Relaxed crystal structures

LuZrCN (P4/mmm), relaxed in r2SCAN:
{"group": "P4/mmm", "cell": {"a": 3.329, "c": 4.737}, "sites": [["Zr", "1a", 0, 0, 0], ["C", "1c", 0.5, 0.5, 0], ["Lu", "1d", 0.5, 0.5, 0.5], ["N", "1b", 0, 0, 0.5]]}

LuZr2C2N (I4/mmm), relaxed in r2SCAN:
{"group": "I4/mmm", "cell": {"a": 3.329, "c": 14.207}, "sites": [["Lu", "2a", 0, 0, 0], ["N", "2b", 0, 0, 0.5], ["C", "4e", 0, 0, 0.1683], ["Zr", "4e", 0, 0, 0.3335]]}

Zr2CCl2 (P-3m1), relaxed in r2SCAN:
{"group": "P-3m1", "cell": {"a": 3.439, "c": 9.293}, "sites": [["C", "1a", 0, 0, 0], ["Zr", "2d", "1/3", "2/3", 0.1284], ["Cl", "2d", "1/3", "2/3", 0.6794]]}

MgZr2CN2 (P-3m1), relaxed in r2SCAN:
{"group": "P-3m1", "cell": {"a": 3.259, "c": 7.861}, "sites": [["Mg", "1a", 0, 0, 0], ["N", "2d", "1/3", "2/3", 0.1698], ["Zr", "2d", "1/3", "2/3", 0.6774], ["C", "1b", 0, 0, 0.5]]}

Zr2TaC3 (P-3m1), relaxed in r2SCAN:
{"group": "P-3m1", "cell": {"a": 3.263, "c": 8.026}, "sites": [["Ta", "1a", 0, 0, 0], ["C", "2d", "1/3", "2/3", 0.1546], ["Zr", "2d", "1/3", "2/3", 0.6694], ["C", "1b", 0, 0, 0.5]]}
